Relaxed structures from a DFT study of a C dangling bond (backed by three Si) near the interface of SiO2 on the polar faces of 4H-SiC

They can include metastable forms and reference structures, such as a clean host or a free molecule. Learned potentials proposed many of the starting structures, and made any amorphous part.

A reaction's end (C91FH8O63Si120, net moment 1 μB), relaxed in HSE06:
283
Lattice="11.0972 0 0 -0.4268 11.089 0 -0.8096 0.6209 25.9901" pbc="T T T"
C 4.051 4.625 0.509
C 3.159 7.604 0.647
C 4.943 1.625 0.657
C 0.96 5.296 0.746
C 6.15 6.852 0.717
C 8.265 9.021 0.717
C 10.849 0.103 0.776
C 7.959 1.042 0.76
C 10.016 3.037 0.799
C 7.028 3.881 0.8
C 9.174 6.059 0.819
C 0.177 8.277 0.822
C 5.301 9.805 0.79
C 2.317 10.543 0.771
C 1.908 2.354 1.015
Si 2.744 5.835 1.192
Si 3.646 2.889 1.25
Si 5.73 5.119 1.306
Si 4.869 8.074 1.343
Si 7.028 10.319 1.286
Si 1.456 0.624 1.413
Si 6.595 2.168 1.379
Si 0.601 3.571 1.403
Si 8.735 4.308 1.406
Si 7.846 7.313 1.367
Si 1.891 8.804 1.359
Si 9.975 9.489 1.39
Si 4.031 11.035 1.37
Si 9.634 1.354 1.514
Si -0.234 6.575 1.46
C 2.746 5.83 3.14
C 3.631 2.892 3.191
C 5.723 5.104 3.207
C 7.869 7.312 3.247
C 4.872 8.064 3.227
C 1.9 8.793 3.246
C 7.029 10.305 3.203
C 1.463 0.641 3.296
C 9.601 1.379 3.348
C 6.591 2.145 3.26
C 0.609 3.608 3.289
C 8.732 4.348 3.277
C -0.232 6.565 3.309
C 9.994 9.512 3.272
C 4.032 11.027 3.25
Si 2.339 4.114 3.834
Si 4.443 6.332 3.833
Si 6.585 8.565 3.845
Si 6.167 0.421 3.873
Si 3.183 1.169 3.869
Si 0.21 1.886 3.934
Si 8.297 2.624 3.903
Si 5.312 3.382 3.865
Si 10.437 4.838 3.911
Si 7.432 5.587 3.863
Si 1.492 7.06 3.862
Si 9.573 7.798 3.901
Si 3.602 9.299 3.874
Si 0.612 10.007 3.902
Si 8.722 10.742 3.91
C 2.342 4.118 5.744
C 4.451 6.337 5.736
C 6.586 8.559 5.743
C 6.167 0.41 5.763
C 3.183 1.165 5.77
C 0.2 1.89 5.807
C 8.296 2.625 5.781
C 5.314 3.376 5.761
C 10.438 4.844 5.786
C 7.439 5.589 5.754
C 1.491 7.065 5.756
C 9.58 7.801 5.781
C 3.604 9.297 5.767
C 0.617 10.017 5.791
C 8.721 10.747 5.789
Si 1.48 0.66 6.411
Si 9.578 1.388 6.393
Si 6.585 2.131 6.386
Si 3.612 2.886 6.395
Si 0.638 3.622 6.388
Si 8.724 4.355 6.382
Si 5.727 5.106 6.369
Si 2.76 5.836 6.389
Si -0.219 6.573 6.379
Si 7.86 7.322 6.368
Si 4.882 8.061 6.376
Si 1.906 8.789 6.398
Si 10.007 9.524 6.41
Si 7.012 10.271 6.402
Si 4.035 11.019 6.397
C 5.725 5.11 8.25
C 7.86 7.33 8.243
C 1.479 0.666 8.299
C 9.576 1.387 8.264
C 6.581 2.122 8.266
C 3.613 2.881 8.291
C 0.645 3.625 8.264
C 8.729 4.354 8.257
C 2.759 5.838 8.285
C -0.212 6.579 8.253
C 4.886 8.061 8.27
C 1.907 8.793 8.286
C 10.01 9.531 8.291
C 7.013 10.276 8.293
C 4.034 11.017 8.292
Si 6.99 3.854 8.84
Si 9.162 6.113 8.829
Si 7.874 0.915 8.921
Si 4.882 1.648 8.944
Si 1.91 2.397 8.929
Si 10.04 3.102 8.853
Si 4.033 4.605 8.921
Si 1.052 5.343 8.915
Si 6.163 6.829 8.893
Si 3.189 7.563 8.92
Si 0.198 8.298 8.907
Si 8.295 9.043 8.908
Si 5.308 9.781 8.925
Si 2.332 10.519 8.92
Si -0.664 11.263 8.913
C 10.053 3.092 10.711
C 6.983 3.846 10.688
C 9.162 6.12 10.675
C 7.879 0.921 10.828
C 1.908 2.408 10.832
C 4.039 4.607 10.825
C 1.052 5.341 10.822
C 6.166 6.829 10.787
C 3.194 7.567 10.823
C 0.195 8.293 10.795
C 8.295 9.043 10.8
C 5.309 9.783 10.827
C 2.328 10.523 10.807
C -0.668 11.273 10.802
C 4.881 1.648 10.87
Si 8.733 4.353 11.092
Si 1.472 0.674 11.41
Si 5.772 5.091 11.388
Si -0.257 6.559 11.399
Si 7.882 7.298 11.39
Si 1.898 8.798 11.421
Si 10.014 9.541 11.397
Si 7.02 10.278 11.44
Si 9.588 1.425 11.455
Si 6.606 2.163 11.452
Si 3.602 2.899 11.5
Si 0.604 3.62 11.457
Si 2.765 5.843 11.452
Si 4.902 8.06 11.465
Si 4.023 10.997 11.481
C 8.741 4.337 12.815
C 1.477 0.677 13.266
C 5.82 5.081 13.267
C -0.284 6.531 13.299
C 7.902 7.268 13.284
C 1.88 8.796 13.295
C 10.018 9.557 13.265
C 7.021 10.28 13.326
C 9.585 1.453 13.428
C 6.622 2.178 13.382
C 0.565 3.625 13.408
C 2.787 5.86 13.352
C 4.921 8.056 13.404
C 4.021 10.98 13.402
C 3.584 2.921 13.46
Si 10.195 4.791 13.843
Si 7.64 5.435 13.79
Si 9.597 7.814 13.847
Si 8.358 2.881 13.872
Si 4.557 6.299 13.915
Si 1.423 7.07 13.892
Si 0.619 10.045 13.885
Si 8.731 10.776 13.924
Si 6.171 0.429 13.963
Si 3.162 1.147 13.961
Si 0.227 1.873 13.992
Si 5.35 3.415 13.958
Si 2.25 4.197 14.03
Si 6.666 8.527 13.959
Si 3.558 9.217 14.032
C 8.721 4.406 15.13
H 1.265 7.14 15.339
O 4.796 6.168 15.544
O 9.54 7.948 15.477
O 0.672 10.214 15.53
O 6.066 0.44 15.579
O 2.954 1.028 15.591
O 5.512 3.633 15.589
O 2.003 4.492 15.644
O 6.994 8.567 15.589
O 8.737 10.52 15.554
O 0.43 1.657 15.652
O 3.333 8.951 15.652
Si 8.489 9.011 16.12
Si 1.531 0.543 16.217
H 8.704 4.447 16.215
Si 5.189 4.922 16.51
Si 6.225 0.757 17.138
H 10.409 1.773 17.074
Si 2.408 5.154 17.07
O 2.448 6.766 17.079
Si 3.082 8.261 17.11
O 7.459 1.78 17.309
O 3.882 4.589 17.4
O 6.274 5.289 17.643
O 4.897 1.481 17.732
O 8.75 8.973 17.688
O 4.535 8.203 17.801
O 1.225 11.497 17.819
O 10.028 1.568 17.938
O 6.065 10.422 17.87
O 2.088 9.107 18.067
O 1.5 4.601 18.287
Si 8.613 2.171 18.366
O 8.714 3.795 18.483
Si 5.575 9.086 18.647
O 8.944 6.505 18.677
Si 8.389 8.01 18.926
Si 1.488 10.33 18.941
O 6.781 8.09 19.046
Si 4.565 2.232 19.13
Si 5.881 5.054 19.238
O 3.004 2.624 19.254
O 5.489 3.502 19.408
Si 8.693 5.097 19.444
Si 1.901 3.733 19.602
H 4.836 5.953 19.714
O 0.086 10.021 19.67
O 8.187 1.484 19.768
O 4.867 9.571 20.001
O 0.552 3.022 20.144
O 7.23 5.246 20.114
O 2.522 10.679 20.159
O 4.97 1.181 20.275
O 9.056 8.605 20.256
O 9.805 4.882 20.592
Si 4.069 10.788 20.676
O 2.448 4.709 20.807
Si -1 9.698 20.819
Si -0.508 3.618 21.213
Si 8.691 1.183 21.266
O 9.263 10.998 21.297
O 9.571 2.486 21.7
O 1.039 6.736 21.728
Si 1.698 5.313 22.108
O -0.261 9.022 22.091
O 7.375 0.955 22.192
O 4.535 10.718 22.226
O 0.443 4.255 22.405
Si 0.173 7.635 22.768
Si 5.655 11.557 23.066
O 9.955 6.775 23.209
O 2.567 5.526 23.447
H 0.65 3.597 23.746
O 5.292 1.625 23.834
O 1.132 7.875 24.049
O 8.858 4.447 24.128
O 4.07 3.687 24.227
O 2.728 1.477 24.348
O 9.643 1.964 24.291
O 5.075 5.973 24.333
O 3.913 8.148 24.294
O 6.647 8.253 24.298
O 2.338 10.062 24.35
O 6.194 10.672 24.292
O 0.002 11.275 24.346
O 8.733 10.324 24.371
Si 9.562 5.89 24.501
F 0.892 3.321 24.622
Si 3.664 5.166 24.604
Si 4.11 2.193 24.756
Si 5.306 7.498 24.842
Si 2.418 8.522 24.787
Si 7.312 9.664 24.851
Si 1.503 11.301 24.917
Si 9.625 11.609 24.901
Si 8.783 3.103 25.068
O -0.132 5.77 25.324
O 7.412 2.164 25.383
O 8.486 6.741 25.369
H 6.246 4.483 25.696
H -0.654 8.85 25.718
H 4.461 10.436 25.687

A reaction's end (C91FH8O63Si120, net moment 1 μB), relaxed in HSE06:
283
Lattice="11.0972 0 0 -0.4268 11.089 0 -0.8096 0.6209 25.9901" pbc="T T T"
C 4.056 4.631 0.516
C 3.162 7.613 0.646
C 4.94 1.63 0.656
C 0.961 5.304 0.743
C 6.152 6.858 0.717
C 8.268 9.028 0.715
C 10.85 0.113 0.773
C 7.961 1.046 0.756
C 1.884 2.389 0.806
C 10.016 3.045 0.802
C 7.029 3.887 0.797
C 9.179 6.065 0.817
C 0.179 8.289 0.818
C 5.301 9.812 0.79
C 2.318 10.558 0.765
Si 2.746 5.845 1.19
Si 3.653 2.901 1.257
Si 5.734 5.127 1.306
Si 4.871 8.081 1.342
Si 7.03 10.324 1.284
Si 1.453 0.636 1.406
Si 6.597 2.173 1.372
Si 0.585 3.597 1.428
Si 8.735 4.316 1.402
Si 7.849 7.319 1.363
Si 1.892 8.814 1.353
Si 9.977 9.498 1.385
Si 4.033 11.041 1.37
Si 9.634 1.362 1.513
Si -0.233 6.587 1.453
C 2.747 5.838 3.139
C 3.616 2.894 3.177
C 5.723 5.109 3.206
C 7.872 7.317 3.244
C 4.874 8.07 3.225
C 1.902 8.804 3.241
C 7.031 10.31 3.201
C 4.033 11.034 3.249
C 1.467 0.666 3.278
C 9.601 1.385 3.346
C 6.59 2.15 3.254
C 0.615 3.61 3.291
C 8.734 4.354 3.275
C -0.227 6.571 3.304
C 9.996 9.521 3.267
Si 2.341 4.125 3.837
Si 4.445 6.339 3.833
Si 6.588 8.57 3.843
Si 6.168 0.426 3.871
Si 3.185 1.174 3.868
Si 0.207 1.892 3.936
Si 8.296 2.631 3.901
Si 5.308 3.386 3.857
Si 10.438 4.846 3.909
Si 7.434 5.592 3.862
Si 1.494 7.07 3.86
Si 9.577 7.804 3.898
Si 3.604 9.305 3.872
Si 0.615 10.021 3.891
Si 8.722 10.748 3.908
C 2.343 4.123 5.743
C 4.452 6.342 5.734
C 6.588 8.564 5.74
C 6.168 0.414 5.761
C 3.183 1.171 5.767
C 0.2 1.895 5.805
C 8.296 2.63 5.779
C 5.311 3.379 5.753
C 10.44 4.849 5.782
C 7.44 5.594 5.752
C 1.492 7.071 5.753
C 9.582 7.807 5.777
C 3.605 9.303 5.765
C 0.619 10.027 5.782
C 8.722 10.752 5.786
Si 1.481 0.666 6.41
Si 9.577 1.393 6.392
Si 6.584 2.135 6.383
Si 3.612 2.89 6.395
Si 0.639 3.627 6.388
Si 8.725 4.36 6.38
Si 5.727 5.111 6.366
Si 2.762 5.843 6.389
Si -0.218 6.578 6.377
Si 7.862 7.327 6.367
Si 4.883 8.066 6.375
Si 1.906 8.796 6.395
Si 10.008 9.53 6.405
Si 7.013 10.275 6.401
Si 4.036 11.024 6.396
C 5.725 5.112 8.246
C 7.861 7.333 8.24
C 1.48 0.67 8.297
C 9.576 1.39 8.261
C 6.58 2.126 8.263
C 3.613 2.885 8.29
C 0.645 3.628 8.263
C 8.73 4.357 8.254
C 2.759 5.842 8.283
C -0.212 6.583 8.25
C 4.886 8.064 8.268
C 1.907 8.797 8.283
C 10.011 9.535 8.287
C 7.014 10.28 8.29
C 4.034 11.021 8.29
Si 6.991 3.858 8.838
Si 9.162 6.116 8.827
Si 7.874 0.918 8.919
Si 4.883 1.652 8.944
Si 1.91 2.401 8.929
Si 10.04 3.105 8.852
Si 4.034 4.608 8.921
Si 1.053 5.347 8.915
Si 6.164 6.832 8.891
Si 3.189 7.566 8.919
Si 0.198 8.301 8.905
Si 8.296 9.046 8.906
Si 5.308 9.784 8.925
Si 2.332 10.523 8.919
Si -0.664 11.266 8.912
C 10.053 3.093 10.71
C 6.983 3.848 10.686
C 9.163 6.121 10.673
C 7.879 0.923 10.826
C 1.909 2.41 10.831
C 4.039 4.609 10.824
C 1.053 5.343 10.82
C 6.166 6.831 10.785
C 3.194 7.568 10.822
C 0.195 8.295 10.792
C 8.296 9.046 10.798
C 5.31 9.785 10.826
C 2.328 10.524 10.805
C -0.668 11.275 10.8
C 4.88 1.651 10.869
Si 8.733 4.354 11.092
Si 1.473 0.676 11.409
Si 5.772 5.093 11.388
Si -0.257 6.561 11.397
Si 7.883 7.299 11.388
Si 1.898 8.8 11.42
Si 10.014 9.543 11.396
Si 7.02 10.28 11.441
Si 9.588 1.426 11.455
Si 6.606 2.164 11.451
Si 3.602 2.901 11.502
Si 0.604 3.622 11.458
Si 2.765 5.844 11.454
Si 4.902 8.061 11.464
Si 4.023 10.998 11.481
C 8.741 4.338 12.814
C 1.477 0.678 13.264
C 5.819 5.081 13.265
C -0.284 6.531 13.296
C 7.902 7.268 13.281
C 1.88 8.796 13.293
C 10.018 9.557 13.262
C 7.021 10.28 13.327
C 9.584 1.452 13.428
C 6.622 2.178 13.38
C 0.565 3.626 13.407
C 2.786 5.859 13.356
C 4.921 8.056 13.403
C 4.021 10.98 13.402
C 3.583 2.922 13.46
Si 10.195 4.792 13.843
Si 7.64 5.435 13.789
Si 9.597 7.813 13.843
Si 8.357 2.881 13.872
Si 4.558 6.298 13.918
Si 1.422 7.071 13.893
Si 0.619 10.046 13.882
Si 8.731 10.775 13.927
Si 6.171 0.43 13.965
Si 3.162 1.147 13.961
Si 0.226 1.873 13.991
Si 5.35 3.415 13.957
Si 2.247 4.197 14.038
Si 6.666 8.526 13.958
Si 3.558 9.216 14.032
C 8.721 4.406 15.13
H 1.261 7.143 15.34
O 4.8 6.163 15.545
O 9.541 7.943 15.472
O 0.67 10.214 15.526
O 6.063 0.447 15.58
O 2.953 1.026 15.59
O 0.43 1.658 15.649
O 5.517 3.63 15.586
O 6.995 8.562 15.587
O 3.335 8.943 15.649
O 8.738 10.512 15.556
O 1.992 4.487 15.652
Si 8.491 9.003 16.122
Si 1.529 0.543 16.217
H 8.704 4.446 16.215
Si 5.188 4.915 16.512
Si 6.218 0.756 17.144
H 10.4 1.78 17.075
Si 2.404 5.141 17.084
O 2.454 6.754 17.073
Si 3.08 8.251 17.108
O 7.449 1.782 17.319
O 3.881 4.571 17.393
O 6.27 5.28 17.647
O 4.885 1.469 17.741
O 8.756 8.949 17.688
O 4.529 8.203 17.806
O 1.223 11.49 17.817
O 10.018 1.557 17.933
O 6.065 10.415 17.862
O 2.071 9.093 18.05
O 1.511 4.607 18.317
Si 8.608 2.16 18.378
O 8.709 3.781 18.511
Si 5.58 9.081 18.646
O 8.943 6.482 18.7
Si 8.391 7.99 18.93
Si 1.482 10.315 18.931
O 6.782 8.078 19.037
Si 4.546 2.226 19.137
Si 5.871 5.045 19.241
O 2.985 2.615 19.264
O 5.474 3.494 19.408
Si 8.687 5.079 19.482
Si 1.885 3.726 19.639
H 4.821 5.945 19.708
O 0.081 10.012 19.661
O 8.183 1.45 19.767
O 4.888 9.57 20.006
O 7.212 5.238 20.126
O 2.529 10.648 20.141
O 0.519 3.034 20.159
O 4.955 1.175 20.283
O 9.054 8.593 20.258
O 9.775 4.864 20.646
Si 4.067 10.776 20.673
Si -0.997 9.683 20.817
O 2.439 4.663 20.867
Si 8.688 1.162 21.267
Si -0.514 3.609 21.277
O 9.261 10.975 21.306
O 9.549 2.464 21.712
O 1.049 6.693 21.76
H 1.454 1.083 21.886
O -0.241 9.003 22.078
O 7.367 0.926 22.191
Si 1.659 5.244 22.17
O 4.519 10.706 22.229
O 0.418 4.217 22.472
Si 0.186 7.619 22.767
Si 5.646 11.54 23.061
O 9.959 6.78 23.22
O 2.544 5.504 23.5
O 5.293 1.612 23.837
O 8.835 4.454 24.134
O 1.131 7.883 24.059
O 4.098 3.69 24.241
O 2.723 1.491 24.338
O 9.677 1.985 24.298
O 5.078 5.977 24.338
O 3.92 8.155 24.294
O 6.66 8.245 24.304
O 6.18 10.657 24.294
O 2.353 10.07 24.351
O 8.725 10.342 24.368
O 0.003 11.259 24.35
Si 9.579 5.878 24.497
Si 3.671 5.165 24.614
Si 4.114 2.191 24.752
Si 5.311 7.502 24.84
Si 2.423 8.527 24.783
Si 7.313 9.666 24.848
Si 1.508 11.305 24.907
Si 9.629 11.618 24.895
Si 8.793 3.109 25.064
O -0.117 5.71 25.325
O 7.429 2.158 25.38
F 0.933 3.056 25.382
O 8.526 6.755 25.373
H 6.248 4.491 25.693
H -0.652 8.86 25.714
H 4.462 10.441 25.687

A reaction's end (C91FH7O63Si120), relaxed in HSE06:
282
Lattice="11.0972 0 0 -0.4268 11.089 0 -0.8096 0.6209 25.9901" pbc="T T T"
C 4.055 4.633 0.514
C 3.161 7.615 0.643
C 4.937 1.632 0.65
C 0.959 5.306 0.74
C 6.15 6.86 0.715
C 8.267 9.03 0.713
C 10.85 0.115 0.768
C 7.96 1.047 0.754
C 1.882 2.391 0.803
C 10.014 3.046 0.8
C 7.028 3.888 0.795
C 9.177 6.067 0.815
C 0.177 8.29 0.815
C 5.3 9.814 0.788
C 2.316 10.561 0.757
Si 2.744 5.847 1.187
Si 3.651 2.903 1.254
Si 5.732 5.128 1.304
Si 4.869 8.083 1.34
Si 1.891 8.817 1.349
Si 7.029 10.325 1.281
Si 1.452 0.638 1.403
Si 6.595 2.174 1.368
Si 0.584 3.599 1.425
Si 8.733 4.317 1.4
Si 7.848 7.32 1.36
Si 9.976 9.5 1.382
Si 4.031 11.043 1.365
Si 9.633 1.363 1.51
Si -0.234 6.589 1.451
C 2.745 5.84 3.136
C 3.615 2.896 3.175
C 5.722 5.11 3.204
C 7.87 7.319 3.242
C 4.872 8.071 3.223
C 1.901 8.806 3.237
C 7.029 10.312 3.199
C 4.031 11.035 3.245
C 1.466 0.668 3.275
C 9.6 1.387 3.344
C 6.588 2.151 3.251
C 0.614 3.611 3.289
C 8.732 4.356 3.272
C -0.228 6.573 3.302
C 9.995 9.522 3.265
Si 2.339 4.127 3.835
Si 4.444 6.341 3.83
Si 6.586 8.572 3.841
Si 6.167 0.427 3.868
Si 3.184 1.175 3.865
Si 0.205 1.893 3.934
Si 8.295 2.632 3.898
Si 5.307 3.387 3.854
Si 10.437 4.848 3.907
Si 7.433 5.594 3.86
Si 1.493 7.072 3.858
Si 9.575 7.806 3.895
Si 3.603 9.306 3.869
Si 0.614 10.022 3.889
Si 8.721 10.749 3.906
C 2.342 4.125 5.741
C 4.45 6.343 5.732
C 6.586 8.566 5.739
C 6.166 0.416 5.758
C 3.182 1.172 5.765
C 0.199 1.896 5.803
C 8.294 2.631 5.776
C 5.309 3.381 5.75
C 10.439 4.85 5.78
C 7.438 5.595 5.75
C 1.491 7.073 5.751
C 9.581 7.808 5.775
C 3.604 9.304 5.762
C 0.618 10.029 5.78
C 8.72 10.754 5.784
Si 1.48 0.667 6.409
Si 9.575 1.394 6.39
Si 6.582 2.137 6.381
Si 3.61 2.892 6.393
Si 0.638 3.629 6.387
Si 8.723 4.361 6.378
Si 5.726 5.112 6.364
Si 2.76 5.845 6.387
Si -0.219 6.58 6.375
Si 7.861 7.328 6.365
Si 4.881 8.067 6.373
Si 1.905 8.798 6.393
Si 10.007 9.531 6.404
Si 7.011 10.277 6.399
Si 4.034 11.025 6.394
C 5.724 5.113 8.245
C -0.213 6.584 8.249
C 7.859 7.334 8.239
C 1.478 0.671 8.295
C 9.575 1.392 8.26
C 6.579 2.127 8.262
C 3.612 2.886 8.288
C 0.644 3.63 8.261
C 8.729 4.359 8.253
C 2.757 5.843 8.282
C 4.884 8.066 8.267
C 1.906 8.798 8.281
C 10.01 9.537 8.285
C 7.012 10.281 8.289
C 4.033 11.022 8.289
Si 6.989 3.859 8.837
Si 9.161 6.117 8.826
Si 7.872 0.919 8.918
Si 4.881 1.653 8.943
Si 1.909 2.403 8.928
Si 10.039 3.107 8.851
Si 4.032 4.61 8.92
Si 1.051 5.348 8.914
Si 6.162 6.833 8.89
Si 3.187 7.567 8.918
Si 0.197 8.303 8.904
Si 8.295 9.048 8.905
Si 5.307 9.785 8.924
Si 2.331 10.524 8.918
Si -0.666 11.268 8.911
C 10.052 3.095 10.709
C 6.982 3.849 10.685
C 9.161 6.123 10.672
C 7.877 0.924 10.825
C 1.907 2.411 10.83
C 4.037 4.61 10.823
C 1.051 5.344 10.82
C 6.165 6.832 10.784
C 3.192 7.569 10.821
C 0.193 8.297 10.791
C 8.294 9.047 10.797
C 5.308 9.786 10.825
C 2.327 10.526 10.804
C -0.669 11.276 10.799
C 4.879 1.652 10.868
Si 8.731 4.356 11.091
Si 1.471 0.677 11.408
Si 5.77 5.094 11.388
Si -0.259 6.562 11.397
Si 7.881 7.3 11.387
Si 1.896 8.801 11.419
Si 10.013 9.544 11.395
Si 7.019 10.282 11.44
Si 9.586 1.427 11.455
Si 6.605 2.166 11.451
Si 3.6 2.903 11.502
Si 0.603 3.623 11.458
Si 2.764 5.845 11.454
Si 4.9 8.062 11.464
Si 4.021 10.999 11.481
C 8.739 4.339 12.813
C 1.476 0.679 13.263
C 5.818 5.082 13.265
C -0.285 6.532 13.295
C 7.901 7.269 13.28
C 1.878 8.797 13.292
C 10.016 9.559 13.262
C 7.02 10.281 13.326
C 9.583 1.454 13.428
C 6.621 2.179 13.381
C 0.563 3.627 13.408
C 2.784 5.86 13.356
C 4.919 8.057 13.402
C 4.019 10.981 13.402
C 3.582 2.923 13.461
Si 10.193 4.793 13.842
Si 7.638 5.437 13.789
Si 9.596 7.815 13.843
Si 8.356 2.882 13.872
Si 4.556 6.299 13.918
Si 1.421 7.072 13.893
Si 0.618 10.047 13.883
Si 8.729 10.775 13.927
Si 6.169 0.431 13.965
Si 3.161 1.148 13.961
Si 0.225 1.874 13.991
Si 5.349 3.416 13.958
Si 2.246 4.199 14.04
Si 6.664 8.527 13.958
Si 3.556 9.216 14.033
C 8.719 4.408 15.13
H 1.26 7.144 15.341
O 4.797 6.165 15.545
O 9.539 7.944 15.472
O 0.67 10.215 15.526
O 6.064 0.444 15.581
O 2.952 1.027 15.59
O 0.43 1.658 15.65
O 5.514 3.633 15.587
O 6.993 8.562 15.587
O 3.33 8.941 15.65
O 8.736 10.513 15.556
O 1.992 4.489 15.655
Si 8.488 9.003 16.122
Si 1.529 0.543 16.218
H 8.702 4.449 16.214
Si 5.187 4.918 16.514
Si 6.22 0.754 17.144
H 10.402 1.779 17.075
Si 2.401 5.141 17.089
O 2.447 6.756 17.082
Si 3.08 8.251 17.111
O 7.452 1.778 17.318
O 3.88 4.575 17.397
O 6.27 5.283 17.648
O 4.888 1.47 17.739
O 8.751 8.949 17.688
O 4.533 8.196 17.8
O 1.223 11.493 17.817
O 10.021 1.558 17.933
O 6.063 10.413 17.866
O 2.083 9.101 18.06
O 1.51 4.599 18.322
Si 8.611 2.16 18.376
O 8.71 3.782 18.505
Si 5.575 9.079 18.647
O 8.944 6.485 18.701
Si 8.389 7.992 18.933
Si 1.483 10.322 18.937
O 6.779 8.081 19.045
Si 4.553 2.225 19.137
Si 5.877 5.044 19.243
O 2.993 2.614 19.269
O 5.483 3.492 19.408
Si 8.694 5.078 19.478
Si 1.89 3.72 19.645
H 4.828 5.942 19.715
O 0.08 10.012 19.66
O 8.186 1.453 19.768
O 4.867 9.566 20
O 7.22 5.235 20.126
O 0.535 3.015 20.176
O 2.518 10.667 20.156
O 4.964 1.172 20.28
O 9.052 8.596 20.259
O 9.789 4.859 20.635
Si 4.063 10.778 20.675
Si -0.997 9.685 20.817
O 2.441 4.665 20.869
Si 8.691 1.164 21.268
Si -0.507 3.605 21.279
O 9.267 10.98 21.307
O 9.549 2.467 21.715
O 1.048 6.694 21.759
O -0.24 9.005 22.078
O 7.37 0.926 22.19
Si 1.659 5.247 22.171
O 4.522 10.705 22.228
O 0.419 4.22 22.475
Si 0.185 7.619 22.765
Si 5.647 11.542 23.059
O 9.957 6.781 23.217
O 2.543 5.511 23.5
O 5.294 1.617 23.83
O 8.831 4.457 24.132
O 1.128 7.882 24.059
O 4.093 3.693 24.235
O 2.723 1.491 24.322
O 9.673 1.988 24.296
O 5.078 5.979 24.336
O 3.919 8.157 24.291
O 6.659 8.248 24.302
O 2.349 10.07 24.346
O 6.179 10.661 24.294
O 0.002 11.267 24.337
O 8.725 10.343 24.365
Si 9.577 5.879 24.495
Si 3.671 5.168 24.612
Si 4.111 2.193 24.743
Si 5.31 7.504 24.838
Si 2.421 8.528 24.78
Si 7.312 9.668 24.846
Si 1.505 11.309 24.897
Si 9.628 11.621 24.889
Si 8.789 3.111 25.062
O -0.119 5.709 25.323
O 7.425 2.161 25.377
F 0.933 3.055 25.379
O 8.526 6.758 25.372
H 6.247 4.494 25.691
H -0.654 8.861 25.711
H 4.461 10.442 25.685
